Computed properties of Fr3RbCu3Ag (Fmmm)

Fr3RbCu3Ag was modelled from Fr3RbAu4 (Pmmm; itself a constructed crystal) by replacing Au by Ag, then replacing 75% of the Ag by Cu in an ordered pattern.

The geometry is from r2SCAN (500 eV cutoff) under symmetry constraints. Values from the hybrid HSE06, PBEsol and the machine-learned potential PET-MAD-S 1.6 follow a separate relaxation.

Computing times, on virtual CPUs of a shared AMD EPYC server
Method | k-points | One run
r2SCAN | 5×5×5 | 2.1 min on 4 CPUs
PBEsol | 5×5×5 | 3.9 min on 2 CPUs
HSE06 | 5×5×5 | 2.7 min on 16 CPUs
PET-MAD-S 1.6 | n/a | under 1 s on 1 CPU
One run is the wall time to compute the 16-atom cell from scratch, at fixed geometry with those k-points, plus any analysis of its bands, orbitals and charges, which differs between methods.

{"space_group": "Fmmm (No. 69)", "abc_angstrom": [8.703, 12.333, 24.481], "angles": [90, 90, 90], "sites": [["Rb", "8d", 0.25, 0, 0.25], ["Cu", "8h", 0, 0.2452, 0], ["Cu", "8c", 0, 0.25, 0.25], ["Cu", "8i", 0, 0, 0.3687], ["Ag", "8i", 0, 0, 0.1299], ["Fr", "8g", 0.2555, 0, 0], ["Fr", "16j", 0.25, 0.25, 0.1261]]}

At 0 K, PBEsol finds a vibration that is very soft or unstable. In r2SCAN it is unstable against its elements.

Property | Method and value
Formation energy (eV/atom) | r2SCAN gives 0.481, HSE06 gives 0.390, PBEsol gives 0.551, PET-MAD-S 1.6 gives 0.497
Volume per atom (Å³) | r2SCAN gives 41.06, HSE06 gives 44.67, PBEsol gives 37.01, PET-MAD-S 1.6 gives 41.10
Bulk modulus (GPa) | PBEsol gives 11, PET-MAD-S 1.6 gives 13
Shear modulus (GPa) | PBEsol gives 7, PET-MAD-S 1.6 gives 5
Debye temperature from elasticity (K) | PBEsol gives 104, PET-MAD-S 1.6 gives 94

It has no band gap in r2SCAN. It has none in HSE06 either.